Relaxed structures from a DFT study of an O vacancy holding one H in amorphous In-Zn oxide (In:Zn = 1:5)

They can include metastable forms and reference structures, such as a clean host or a free molecule. Learned potentials proposed many of the starting structures, and made any amorphous part.

A periodic cell (HIn12O77Zn60, charge +1), relaxed in r2SCAN:
150
Lattice="12.2896 0 0 0 12.2896 0 0 0 12.2896" pbc="T T T"
Zn 9.552 5.099 0.012
In 12.063 11.812 0.033
Zn 5.793 0.101 0.091
O 3.897 0.455 0.165
O 0.791 8.036 0.324
Zn 6.877 3.297 0.393
Zn 11.25 8.794 0.533
O 0.45 1.552 0.622
O 10.505 6.934 0.594
O 7.146 1.298 0.719
O 9.256 9.572 0.658
O 10.106 0.494 0.82
Zn 2.43 4.982 0.934
O 6.576 7.252 0.96
O 6.56 10.759 0.974
Zn 4.636 7.7 1.225
Zn 2.82 11.64 1.285
O 3.028 3.178 1.431
Zn 7.641 8.848 1.365
O 0.665 5.479 1.649
O 11.694 10.467 1.653
Zn 9.822 11.052 1.771
O 8.84 5.235 1.943
Zn 11.172 1.611 1.961
O 6.249 4.158 1.962
O 3.32 6.483 1.96
Zn 1.426 7.281 1.98
Zn 1.521 2.16 2.209
Zn 7.983 0.698 2.292
Zn 7.009 5.879 2.305
Zn 4.649 3.404 2.547
Zn 10.185 6.731 2.451
O 4.775 9.07 2.661
Zn 6.128 10.535 2.828
O 10.957 3.106 3.098
O 2.796 11.246 3.113
O 0.276 0.809 3.176
O 7.431 9.061 3.283
Zn 0.12 4.783 3.395
O 1.318 8.627 3.367
Zn 12.005 9.713 3.403
O 9.041 11.719 3.415
Zn 3.105 9.317 3.474
O 8.115 2.085 3.65
In 9.161 3.997 3.612
O 10.458 8.503 3.61
O 4.553 1.811 3.725
O 1.381 3.136 3.915
Zn 3.381 6.008 3.875
O 10.663 5.67 4.029
Zn 5.697 8.089 4.061
Zn 9.033 9.783 4.055
Zn 4.097 12.265 4.163
O 4.348 4.433 4.304
O 6.83 6.449 4.347
O 5.969 11.77 4.288
Zn 1.276 11.955 4.274
Zn 6.405 1.537 4.591
Zn 12.047 2.28 4.58
O 1.513 5.759 4.55
Zn 9.238 0.874 4.825
O 3.639 7.764 4.882
In 3.117 2.758 5.021
Zn 1.662 7.657 5.038
Zn 10.858 7.326 5.136
O 0.007 10.691 5.201
In 6.116 4.73 5.429
O 2.618 0.553 5.46
O 8.271 4.08 5.661
O 10.882 1.384 5.838
O 5.993 9.01 5.851
In 7.686 7.758 6.014
O 8.663 9.766 5.963
O 7.787 0.68 6.105
O 5.799 2.689 6.163
O 11.553 4.068 6.206
O 0.146 7.534 6.227
In 6.789 11.026 6.187
Zn 11.26 11.866 6.261
Zn 9.838 5.011 6.447
In 0.887 5.301 6.505
O 9.521 6.934 6.519
Zn 4.252 8.545 6.643
Zn 0.55 9.399 6.615
O 2.439 3.715 6.728
O 2.563 9.698 6.71
O 5.263 5.96 6.881
Zn 2.965 11.623 6.92
O 4.969 11.739 7.108
In 7.746 2.502 7.257
Zn 4.992 1.377 7.415
Zn 11.15 2.726 7.531
Zn 3.672 5.2 7.518
Zn 9.327 10.116 7.754
H 3.41 1.448 7.921
O 10.576 11.598 8.006
O 2.029 6.044 8.051
O 7.389 7.372 8.111
O 7.462 10.65 8.255
O 9.503 2.327 8.489
O 10.027 4.992 8.493
O 0.338 9.693 8.514
O 7.171 4.123 8.638
Zn 6.236 5.834 8.567
O 4.73 8.983 8.598
O 6.449 1.488 8.731
In 2.409 2.849 8.693
Zn 2.312 9.521 8.698
O 0.293 3.196 8.944
In 9.275 6.876 8.879
Zn 6.678 8.979 8.907
Zn 4.693 10.965 8.921
O 4.134 3.992 9.038
O 2.756 11.454 9.007
O 9.81 8.848 9.205
Zn 9.983 0.685 9.306
Zn 12.026 11.247 9.377
Zn 7.091 12.142 9.481
Zn 5.824 3.066 9.645
Zn 11.607 4.869 9.583
Zn 8.754 4.001 9.8
Zn 11.762 8.53 9.802
Zn 1.701 6.414 9.914
O 2.345 8.24 10.075
O 12.03 6.685 10.158
Zn 4.253 7.893 10.209
O 5.451 6.385 10.317
O 11.739 0.587 10.386
O 2.304 1.96 10.625
O 5.585 11.469 10.56
O 8.737 12.108 10.555
O 8.6 5.964 10.715
Zn 4.235 4.923 10.819
O 7.248 8.905 10.811
Zn 2.777 12.286 10.755
In 9.093 10.01 10.917
In 0.249 2.503 11.059
O 11.294 10.129 11.068
O 2.418 5.229 11.296
Zn 7.075 6.928 11.373
O 5.273 3.318 11.481
O 11.414 4.255 11.458
O 8.576 3.256 11.611
Zn 5.752 9.857 11.724
Zn 2.145 9.123 11.827
Zn 8.823 1.335 11.883
O 4.155 8.82 11.991
O 1.776 11.076 12.029
Zn 3.655 2.374 12.064
Zn 12.165 6.103 12.188

A periodic cell (HIn12O77Zn60, charge +1), relaxed in HSE06:
150
Lattice="12.2896 0 0 0 12.2896 0 0 0 12.2896" pbc="T T T"
Zn 9.541 5.105 0.023
In 12.057 11.806 0.029
Zn 5.791 0.097 0.104
O 3.894 0.455 0.174
O 0.788 8.038 0.318
Zn 6.865 3.284 0.383
Zn 11.248 8.788 0.527
O 0.445 1.54 0.603
O 10.51 6.92 0.603
O 9.249 9.571 0.645
O 7.151 1.292 0.717
O 10.094 0.497 0.827
Zn 2.442 4.991 0.931
O 6.577 7.254 0.964
O 6.539 10.75 0.982
Zn 4.639 7.713 1.228
Zn 2.818 11.626 1.282
O 3.032 3.182 1.428
Zn 7.625 8.866 1.365
O 0.677 5.478 1.648
O 11.694 10.468 1.644
Zn 9.826 11.046 1.759
Zn 11.189 1.606 1.948
O 6.233 4.164 1.94
O 8.838 5.23 1.974
O 3.33 6.486 1.969
Zn 1.442 7.28 1.962
Zn 1.524 2.172 2.193
Zn 8.03 0.732 2.286
Zn 7.006 5.87 2.302
Zn 10.181 6.73 2.462
Zn 4.649 3.41 2.56
O 4.778 9.062 2.675
Zn 6.126 10.528 2.843
O 10.95 3.091 3.097
O 2.816 11.245 3.116
O 0.307 0.807 3.155
O 7.434 9.063 3.285
Zn 0.134 4.786 3.397
O 1.326 8.624 3.353
Zn 12.007 9.698 3.395
O 9.057 11.718 3.409
Zn 3.113 9.317 3.497
In 9.184 4.002 3.631
O 10.455 8.504 3.614
O 4.549 1.826 3.748
O 8.122 2.098 3.655
O 1.379 3.136 3.91
Zn 3.395 6.014 3.883
O 10.679 5.663 4.028
Zn 5.708 8.094 4.075
Zn 9.028 9.785 4.063
Zn 4.097 12.283 4.173
O 4.357 4.435 4.32
O 5.968 11.774 4.298
Zn 1.293 11.951 4.269
O 6.828 6.451 4.369
Zn 12.051 2.253 4.548
Zn 6.414 1.536 4.599
O 1.53 5.743 4.566
Zn 9.231 0.878 4.827
O 3.633 7.774 4.893
In 3.104 2.77 5.012
Zn 1.653 7.64 5.012
Zn 10.851 7.318 5.141
O 0.019 10.694 5.194
In 6.123 4.728 5.436
O 2.615 0.568 5.465
O 8.276 4.083 5.658
O 10.898 1.375 5.825
O 6 9.016 5.861
In 7.682 7.761 6.024
O 8.65 9.762 5.966
O 7.79 0.678 6.113
O 5.828 2.696 6.166
O 11.545 4.099 6.234
O 0.154 7.537 6.212
In 6.788 11.031 6.19
Zn 11.277 11.865 6.26
Zn 9.823 5.02 6.478
In 0.891 5.294 6.503
O 9.508 6.942 6.519
Zn 4.245 8.589 6.64
Zn 0.562 9.394 6.61
O 2.432 3.693 6.724
O 2.562 9.725 6.716
O 5.265 5.925 6.887
Zn 2.965 11.65 6.935
O 4.971 11.743 7.106
In 7.749 2.502 7.261
Zn 5.009 1.379 7.403
Zn 11.165 2.72 7.517
Zn 3.666 5.175 7.513
Zn 9.315 10.114 7.757
H 3.401 1.449 7.917
O 2.02 6.012 8.048
O 10.574 11.589 7.996
O 7.388 7.369 8.11
O 7.453 10.652 8.247
O 9.509 2.324 8.465
O 10.012 5.012 8.517
O 0.331 9.689 8.508
O 7.172 4.114 8.64
Zn 6.237 5.828 8.566
O 4.731 8.998 8.605
O 6.458 1.486 8.726
In 2.403 2.84 8.689
Zn 2.301 9.547 8.702
O 0.298 3.179 8.942
In 9.254 6.879 8.899
Zn 6.677 8.979 8.902
Zn 4.689 10.974 8.922
O 4.122 3.971 9.034
O 2.76 11.468 9.017
O 9.798 8.84 9.214
Zn 9.981 0.682 9.288
Zn 11.992 11.227 9.386
Zn 7.091 12.138 9.481
Zn 5.816 3.058 9.633
Zn 11.602 4.86 9.589
Zn 8.743 4.012 9.807
Zn 11.758 8.516 9.786
Zn 1.704 6.419 9.908
O 2.344 8.247 10.06
O 12.037 6.675 10.157
Zn 4.249 7.904 10.205
O 5.443 6.39 10.305
O 11.728 0.581 10.393
O 8.744 12.102 10.544
O 2.292 1.966 10.621
O 5.588 11.479 10.56
O 8.587 5.974 10.726
Zn 2.763 0.007 10.766
Zn 4.243 4.915 10.805
O 7.249 8.917 10.807
In 9.09 10.01 10.917
In 0.241 2.487 11.048
O 11.282 10.128 11.065
O 2.441 5.256 11.299
Zn 7.055 6.941 11.371
O 5.266 3.305 11.468
O 11.427 4.233 11.454
O 8.579 3.259 11.614
Zn 5.747 9.866 11.715
Zn 2.139 9.119 11.813
Zn 8.817 1.331 11.878
O 4.153 8.822 11.988
O 1.763 11.076 12.03
Zn 3.648 2.371 12.063
Zn 12.165 6.092 12.191

A periodic cell (HIn12O77Zn60, net moment 1 μB), relaxed in r2SCAN:
150
Lattice="12.2896 0 0 0 12.2896 0 0 0 12.2896" pbc="T T T"
Zn 9.573 5.106 0.002
Zn 5.792 0.091 0.114
O 3.899 0.452 0.213
O 0.821 7.986 0.311
Zn 6.906 3.286 0.375
Zn 11.265 8.771 0.53
O 0.473 1.511 0.557
O 10.526 6.911 0.589
O 7.167 1.284 0.709
O 9.219 9.555 0.687
O 10.134 0.458 0.77
Zn 2.44 4.991 0.897
O 6.576 7.222 0.949
O 6.527 10.742 0.973
Zn 4.64 7.673 1.217
Zn 2.783 11.621 1.299
O 3.044 3.186 1.392
Zn 7.621 8.821 1.373
O 0.679 5.463 1.629
O 11.729 10.457 1.64
Zn 9.862 11.031 1.755
Zn 11.218 1.567 1.901
O 6.27 4.151 1.936
O 8.86 5.223 1.946
O 3.331 6.461 1.965
Zn 1.431 7.26 1.984
Zn 1.541 2.155 2.15
Zn 8.019 0.683 2.276
Zn 7.032 5.865 2.305
Zn 10.206 6.719 2.449
Zn 4.667 3.403 2.512
O 4.773 9.037 2.658
Zn 6.12 10.51 2.827
O 10.985 3.082 3.023
O 0.341 0.807 3.127
O 2.82 11.221 3.121
O 7.421 9.04 3.29
Zn 0.15 4.775 3.378
O 1.313 8.607 3.361
Zn 12.004 9.723 3.406
O 9.053 11.692 3.393
Zn 3.104 9.294 3.477
O 8.152 2.058 3.639
In 9.204 3.961 3.601
O 10.463 8.482 3.607
O 4.604 1.805 3.68
O 1.399 3.144 3.865
Zn 3.39 6.004 3.884
O 10.695 5.646 4.018
Zn 5.698 8.074 4.069
Zn 9.036 9.764 4.05
Zn 4.121 12.267 4.149
O 4.37 4.426 4.278
O 6.837 6.438 4.346
O 5.977 11.745 4.286
Zn 1.297 11.935 4.258
Zn 12.068 2.266 4.514
Zn 6.441 1.524 4.566
O 1.528 5.751 4.563
Zn 9.272 0.8 4.834
O 3.628 7.763 4.891
In 3.136 2.749 4.964
Zn 1.65 7.655 5.044
Zn 10.869 7.307 5.135
O 0.018 10.707 5.164
O 2.664 0.588 5.406
In 6.143 4.705 5.412
O 8.3 4.057 5.651
O 10.873 1.436 5.768
O 5.973 8.996 5.859
O 8.623 9.731 5.947
In 7.686 7.744 6.023
O 7.778 0.659 6.082
O 5.832 2.681 6.145
O 11.574 4.084 6.223
O 0.148 7.55 6.238
In 6.768 11.014 6.187
Zn 11.611 12.071 6.392
Zn 9.85 4.996 6.455
In 0.916 5.287 6.519
O 9.529 6.916 6.51
Zn 4.218 8.602 6.632
Zn 0.526 9.431 6.598
O 2.466 3.66 6.705
O 2.558 9.76 6.697
O 5.286 5.885 6.889
Zn 2.856 11.722 6.954
O 4.903 11.776 7.104
In 7.793 2.468 7.251
H 0.724 0.233 7.425
Zn 5.023 1.383 7.37
Zn 11.182 2.705 7.519
Zn 3.699 5.11 7.534
Zn 9.337 10.141 7.709
O 10.525 11.604 7.929
O 2.095 6.061 8.015
O 7.414 7.345 8.118
O 7.425 10.64 8.233
O 9.542 2.286 8.498
O 10.039 4.978 8.498
O 0.355 9.796 8.498
In 2.438 2.62 8.587
O 7.201 4.078 8.64
Zn 6.284 5.796 8.555
O 4.732 8.99 8.592
O 6.467 1.45 8.711
Zn 2.311 9.522 8.671
O 0.339 3.195 8.918
In 9.328 6.88 8.891
Zn 6.689 8.955 8.894
Zn 4.691 10.965 8.903
Zn 0.156 11.674 8.852
O 4.12 3.853 9.01
O 2.755 11.484 9.032
O 9.787 8.868 9.176
Zn 10.01 0.592 9.288
Zn 11.66 4.884 9.547
Zn 7.093 12.111 9.492
Zn 5.848 3.021 9.635
Zn 8.796 3.976 9.792
Zn 11.761 8.669 9.775
Zn 1.675 6.435 9.864
O 2.357 8.244 10.043
O 12.002 6.751 10.072
Zn 4.258 7.86 10.18
O 11.811 0.547 10.306
O 5.444 6.341 10.282
O 2.338 1.916 10.601
O 5.558 11.473 10.565
O 8.737 12.077 10.556
O 8.605 5.956 10.712
Zn 4.216 4.868 10.755
O 7.238 8.889 10.804
Zn 2.834 12.255 10.804
In 9.105 9.976 10.93
In 0.272 2.488 11.009
O 11.253 10.007 11.174
O 2.431 5.275 11.263
O 11.46 4.271 11.419
Zn 7.063 6.907 11.354
O 5.294 3.302 11.465
O 8.61 3.243 11.608
Zn 5.744 9.844 11.71
Zn 2.158 9.085 11.811
Zn 8.838 1.314 11.861
Zn 3.675 2.361 12.038
O 4.168 8.775 11.97
O 1.802 11.033 12.026
Zn 12.19 6.114 12.147
In 12.061 11.739 12.196

A periodic cell (HIn12O77Zn60, net moment 1 μB), relaxed in HSE06:
150
Lattice="12.2896 0 0 0 12.2896 0 0 0 12.2896" pbc="T T T"
Zn 9.562 5.112 0.015
Zn 5.793 0.083 0.122
O 3.899 0.45 0.216
O 0.819 7.99 0.309
Zn 6.888 3.273 0.363
O 0.464 1.502 0.541
Zn 11.264 8.767 0.52
O 10.53 6.898 0.6
O 7.17 1.278 0.707
O 9.211 9.555 0.672
O 10.114 0.466 0.783
Zn 2.453 4.998 0.893
O 6.579 7.225 0.954
O 6.505 10.73 0.98
Zn 4.644 7.686 1.22
Zn 2.787 11.607 1.294
O 3.049 3.188 1.389
Zn 7.607 8.84 1.373
O 0.692 5.46 1.628
O 11.727 10.46 1.633
Zn 9.864 11.022 1.743
Zn 11.233 1.564 1.89
O 6.252 4.157 1.913
O 8.856 5.218 1.978
O 3.342 6.463 1.971
Zn 1.448 7.258 1.968
Zn 1.544 2.168 2.137
Zn 8.072 0.719 2.267
Zn 7.027 5.855 2.301
Zn 4.665 3.407 2.527
Zn 10.2 6.719 2.461
O 4.777 9.028 2.672
Zn 6.119 10.502 2.841
O 10.981 3.071 3.023
O 0.371 0.805 3.105
O 2.843 11.22 3.12
O 1.325 8.603 3.349
O 7.425 9.04 3.292
Zn 0.162 4.777 3.377
Zn 12.01 9.706 3.398
O 9.07 11.691 3.387
Zn 3.112 9.295 3.497
O 8.163 2.071 3.644
In 9.227 3.967 3.62
O 10.461 8.484 3.608
O 4.601 1.817 3.702
O 1.402 3.141 3.864
Zn 3.4 6.005 3.89
O 10.71 5.64 4.018
Zn 5.706 8.078 4.083
Zn 9.032 9.768 4.056
Zn 1.317 11.933 4.247
Zn 4.124 12.28 4.162
O 4.377 4.425 4.295
O 5.979 11.748 4.295
O 6.834 6.438 4.368
Zn 12.074 2.237 4.483
Zn 6.453 1.524 4.572
O 1.54 5.738 4.573
Zn 9.269 0.803 4.837
O 3.626 7.768 4.901
In 3.127 2.754 4.962
Zn 1.647 7.64 5.022
Zn 10.864 7.301 5.138
O 0.036 10.709 5.153
O 2.663 0.599 5.41
In 6.147 4.706 5.423
O 8.304 4.06 5.647
O 10.894 1.426 5.758
O 5.981 9.001 5.868
O 8.613 9.729 5.949
In 7.684 7.75 6.029
O 7.783 0.659 6.088
O 5.86 2.687 6.145
O 0.154 7.558 6.22
In 6.767 11.019 6.188
O 11.563 4.114 6.254
Zn 11.614 12.058 6.384
Zn 9.833 5.006 6.484
In 0.919 5.277 6.511
O 9.517 6.925 6.507
Zn 4.218 8.628 6.633
Zn 0.54 9.431 6.595
O 2.456 3.641 6.7
O 2.561 9.772 6.705
O 5.282 5.86 6.894
Zn 2.851 11.735 6.964
O 4.907 11.778 7.097
In 7.793 2.469 7.253
H 0.733 0.236 7.434
Zn 5.037 1.384 7.36
Zn 11.196 2.695 7.506
Zn 3.687 5.09 7.527
Zn 9.329 10.14 7.712
O 10.528 11.596 7.92
O 2.078 6.032 8.009
O 7.411 7.344 8.113
O 7.421 10.643 8.223
O 9.543 2.285 8.472
O 10.019 5 8.521
O 0.349 9.789 8.496
In 2.425 2.623 8.589
O 7.196 4.073 8.639
Zn 6.279 5.794 8.553
O 4.737 9.001 8.6
O 6.476 1.45 8.703
Zn 2.303 9.541 8.677
O 0.336 3.182 8.922
In 9.301 6.884 8.909
Zn 6.691 8.959 8.889
Zn 4.688 10.975 8.9
Zn 0.135 11.661 8.859
O 4.106 3.84 9.004
O 2.76 11.488 9.044
O 9.776 8.859 9.184
Zn 10.008 0.591 9.27
Zn 7.094 12.108 9.487
Zn 5.834 3.015 9.617
Zn 11.642 4.877 9.558
Zn 8.778 3.988 9.798
Zn 11.753 8.659 9.771
Zn 1.677 6.439 9.857
O 2.358 8.248 10.033
O 12.01 6.742 10.079
Zn 4.256 7.871 10.179
O 11.799 0.541 10.315
O 5.439 6.346 10.275
O 8.743 12.073 10.545
O 2.323 1.923 10.6
O 5.565 11.48 10.56
Zn 4.22 4.864 10.741
O 8.593 5.967 10.723
O 7.242 8.9 10.799
Zn 2.815 12.267 10.812
In 9.105 9.979 10.929
In 0.264 2.475 11.002
O 11.244 10.009 11.171
O 2.449 5.295 11.265
O 5.285 3.29 11.449
O 11.469 4.248 11.42
Zn 7.046 6.921 11.354
O 8.607 3.247 11.609
Zn 5.742 9.852 11.698
Zn 2.155 9.081 11.8
Zn 8.829 1.313 11.855
Zn 3.669 2.356 12.036
O 4.167 8.779 11.969
O 1.79 11.034 12.029
Zn 12.19 6.105 12.152
In 12.056 11.731 12.195

A periodic cell (HIn12O77Zn60, charge -1), relaxed in r2SCAN:
150
Lattice="12.2896 0 0 0 12.2896 0 0 0 12.2896" pbc="T T T"
Zn 5.811 0.089 0.08
O 3.93 0.443 0.229
Zn 6.908 3.286 0.359
O 0.841 7.997 0.352
Zn 11.279 8.768 0.532
O 0.471 1.517 0.559
O 10.539 6.903 0.573
O 10.153 0.432 0.745
O 7.177 1.281 0.7
O 9.239 9.548 0.682
Zn 2.44 4.981 0.911
O 6.588 7.219 0.945
O 6.562 10.747 0.93
Zn 4.645 7.679 1.196
Zn 2.828 11.625 1.338
O 3.05 3.176 1.41
Zn 7.619 8.835 1.351
O 0.685 5.474 1.651
O 11.742 10.452 1.656
Zn 9.874 11.025 1.759
Zn 11.219 1.541 1.901
O 6.268 4.134 1.928
O 8.855 5.211 1.925
O 3.341 6.458 1.923
Zn 1.443 7.269 2.04
Zn 1.537 2.158 2.16
Zn 7.99 0.679 2.29
Zn 7.026 5.853 2.3
Zn 10.201 6.702 2.427
Zn 4.684 3.36 2.535
O 4.786 9.088 2.581
Zn 6.115 10.543 2.791
O 10.922 3.023 3.032
O 0.359 0.815 3.141
O 2.833 11.217 3.161
O 7.417 9.062 3.268
Zn 0.187 4.835 3.426
O 1.347 8.586 3.448
Zn 12.029 9.672 3.407
O 9.055 11.7 3.385
Zn 3.137 9.275 3.463
O 8.105 2.054 3.649
In 9.177 3.954 3.594
O 10.451 8.469 3.586
O 4.557 1.785 3.728
Zn 3.39 5.984 3.842
O 1.362 3.198 3.855
O 10.694 5.622 3.99
Zn 5.716 8.085 4.023
Zn 9.035 9.765 4.047
O 4.38 4.416 4.267
O 6.869 6.422 4.331
O 5.972 11.748 4.272
Zn 1.283 11.902 4.272
Zn 4.097 12.238 4.302
Zn 12.046 2.286 4.513
Zn 6.404 1.527 4.599
O 1.559 5.855 4.581
O 3.815 7.691 4.747
Zn 9.262 0.817 4.834
In 3.094 2.783 4.973
Zn 10.86 7.278 5.104
Zn 1.808 7.749 5.232
O 12.274 10.683 5.173
O 2.584 0.619 5.416
In 6.126 4.725 5.428
O 8.297 4.052 5.651
O 10.877 1.425 5.778
O 6.005 8.991 5.856
O 8.639 9.739 5.944
In 7.695 7.745 6.014
O 7.778 0.653 6.086
O 5.832 2.7 6.173
O 11.578 4.082 6.215
O 0.079 7.481 6.247
In 6.741 11.019 6.187
Zn 11.587 12.051 6.39
Zn 9.85 4.977 6.458
In 0.894 5.343 6.517
O 9.515 6.893 6.496
Zn 4.297 8.394 6.618
O 2.473 9.216 6.583
Zn 0.404 9.374 6.595
O 2.456 3.772 6.673
O 5.262 5.963 6.886
O 4.876 11.79 7.043
Zn 2.731 0.13 7.3
In 7.773 2.463 7.251
H 0.738 0.174 7.43
Zn 4.928 1.427 7.444
Zn 11.212 2.715 7.536
Zn 3.667 5.161 7.534
Zn 9.329 10.147 7.711
O 10.525 11.605 7.946
O 2.076 6.123 8.023
O 7.424 7.343 8.121
O 7.422 10.644 8.233
O 9.543 2.295 8.489
In 2.548 2.573 8.535
O 10.066 4.978 8.504
Zn 2.31 9.419 8.514
O 0.337 9.769 8.479
O 7.201 4.103 8.631
Zn 6.264 5.814 8.561
O 4.755 8.945 8.569
O 6.452 1.47 8.717
Zn 4.66 10.919 8.788
O 0.384 3.19 8.911
In 9.339 6.876 8.882
Zn 6.702 8.954 8.897
Zn 0.141 11.621 8.888
O 4.123 3.944 9.026
O 2.716 11.374 9.028
O 9.792 8.868 9.177
Zn 10.009 0.607 9.293
Zn 11.697 4.873 9.548
Zn 7.051 12.113 9.482
Zn 5.831 3.059 9.621
Zn 8.803 3.975 9.776
Zn 11.775 8.655 9.784
Zn 1.684 6.452 9.874
O 2.339 8.277 10.035
O 12.003 6.746 10.097
Zn 4.239 7.872 10.17
O 11.819 0.541 10.303
O 5.444 6.359 10.297
O 5.485 11.467 10.51
O 8.715 12.08 10.541
O 2.374 1.898 10.621
O 8.611 5.957 10.706
Zn 4.199 4.892 10.778
O 7.249 8.902 10.807
Zn 2.876 12.226 10.791
In 9.119 9.988 10.928
In 0.328 2.481 10.991
O 11.274 10.012 11.172
O 2.407 5.282 11.281
Zn 7.072 6.913 11.349
O 11.484 4.258 11.42
O 5.292 3.311 11.464
O 8.615 3.237 11.594
Zn 5.73 9.859 11.676
Zn 2.155 9.1 11.804
Zn 8.852 1.309 11.861
Zn 3.679 2.353 12.048
O 4.17 8.781 11.951
O 1.829 11.047 12.056
Zn 12.219 6.11 12.159
In 12.088 11.742 12.207
Zn 9.596 5.095 12.272

A periodic cell (HIn12O77Zn60, charge -1), relaxed in HSE06:
150
Lattice="12.2896 0 0 0 12.2896 0 0 0 12.2896" pbc="T T T"
Zn 5.804 0.084 0.089
O 3.922 0.441 0.228
Zn 6.896 3.271 0.352
O 0.841 8.003 0.353
O 0.467 1.509 0.541
Zn 11.278 8.764 0.526
O 10.543 6.891 0.586
O 10.15 0.427 0.738
O 7.18 1.273 0.699
O 9.226 9.547 0.667
Zn 2.456 4.994 0.907
O 6.589 7.221 0.95
O 6.538 10.741 0.944
Zn 4.649 7.69 1.197
Zn 2.82 11.617 1.328
O 3.055 3.183 1.405
Zn 7.604 8.85 1.355
O 11.738 10.451 1.65
O 0.7 5.474 1.65
Zn 9.874 11.019 1.744
Zn 11.232 1.53 1.885
O 6.254 4.136 1.911
O 3.353 6.462 1.935
O 8.853 5.206 1.956
Zn 1.461 7.27 2.028
Zn 1.535 2.177 2.143
Zn 8.012 0.703 2.292
Zn 7.022 5.843 2.297
Zn 10.196 6.698 2.44
Zn 4.679 3.369 2.548
O 4.79 9.075 2.598
Zn 6.112 10.53 2.812
O 10.903 2.994 3.028
O 0.386 0.812 3.116
O 2.85 11.215 3.155
O 7.421 9.06 3.273
Zn 0.211 4.848 3.431
O 1.357 8.582 3.442
Zn 12.032 9.656 3.401
O 9.066 11.7 3.374
Zn 3.143 9.277 3.48
In 9.197 3.955 3.61
O 10.449 8.467 3.589
O 4.553 1.8 3.748
O 8.104 2.066 3.654
O 1.36 3.197 3.851
Zn 3.404 5.992 3.855
O 10.712 5.61 3.988
Zn 5.72 8.082 4.04
Zn 9.031 9.768 4.052
O 4.386 4.416 4.283
O 5.973 11.754 4.282
Zn 1.3 11.903 4.262
Zn 4.096 12.255 4.297
O 6.865 6.422 4.351
Zn 12.05 2.257 4.477
Zn 6.41 1.528 4.609
O 1.575 5.846 4.596
Zn 9.256 0.824 4.831
O 3.813 7.701 4.766
In 3.081 2.788 4.97
Zn 10.854 7.266 5.107
Zn 1.808 7.744 5.226
O 12.286 10.688 5.162
O 2.581 0.629 5.412
In 6.133 4.721 5.432
O 8.303 4.054 5.645
O 10.89 1.422 5.764
O 6.012 9 5.864
O 8.629 9.735 5.945
In 7.692 7.751 6.02
O 7.784 0.653 6.094
O 5.86 2.706 6.176
O 11.571 4.115 6.248
O 0.085 7.483 6.231
In 6.74 11.027 6.191
Zn 11.583 12.043 6.377
Zn 9.835 4.986 6.485
In 0.899 5.341 6.515
O 9.501 6.9 6.492
Zn 4.291 8.45 6.617
O 2.466 9.23 6.588
Zn 0.411 9.373 6.59
O 2.447 3.759 6.666
O 5.271 5.923 6.89
O 4.881 11.794 7.047
Zn 2.735 0.133 7.297
In 7.778 2.462 7.255
H 0.733 0.189 7.436
Zn 4.945 1.431 7.437
Zn 11.229 2.71 7.526
Zn 3.664 5.14 7.523
Zn 9.32 10.144 7.713
O 10.528 11.594 7.934
O 2.072 6.101 8.017
O 7.421 7.344 8.117
O 7.418 10.646 8.222
O 9.548 2.292 8.468
In 2.541 2.571 8.534
O 10.05 5 8.526
Zn 2.297 9.434 8.52
O 0.326 9.762 8.476
O 7.205 4.095 8.634
Zn 6.266 5.807 8.558
O 4.757 8.964 8.576
O 6.464 1.47 8.713
Zn 4.652 10.936 8.797
O 0.385 3.181 8.916
In 9.311 6.878 8.9
Zn 6.701 8.958 8.892
Zn 0.131 11.613 8.885
O 4.118 3.927 9.018
O 2.712 11.377 9.034
O 9.779 8.857 9.185
Zn 10.011 0.601 9.274
Zn 7.057 12.11 9.477
Zn 5.827 3.052 9.611
Zn 11.681 4.867 9.561
Zn 8.794 3.98 9.784
Zn 11.764 8.644 9.779
Zn 1.69 6.455 9.867
O 2.343 8.278 10.027
O 12.017 6.737 10.105
Zn 4.241 7.884 10.168
O 11.813 0.533 10.306
O 5.441 6.365 10.287
O 5.501 11.474 10.511
O 8.725 12.073 10.529
O 2.36 1.907 10.62
O 8.602 5.966 10.719
Zn 4.21 4.886 10.76
O 7.252 8.912 10.802
Zn 2.845 12.241 10.795
In 9.117 9.987 10.927
In 0.319 2.468 10.98
O 11.261 10.008 11.171
O 2.434 5.306 11.284
Zn 7.057 6.926 11.349
O 11.493 4.237 11.423
O 5.286 3.299 11.453
O 8.616 3.236 11.597
Zn 5.732 9.867 11.671
Zn 2.152 9.097 11.792
Zn 8.845 1.302 11.858
Zn 3.672 2.35 12.047
O 4.171 8.786 11.95
O 1.811 11.047 12.054
Zn 12.22 6.105 12.165
In 12.076 11.733 12.201
Zn 9.588 5.1 12.285
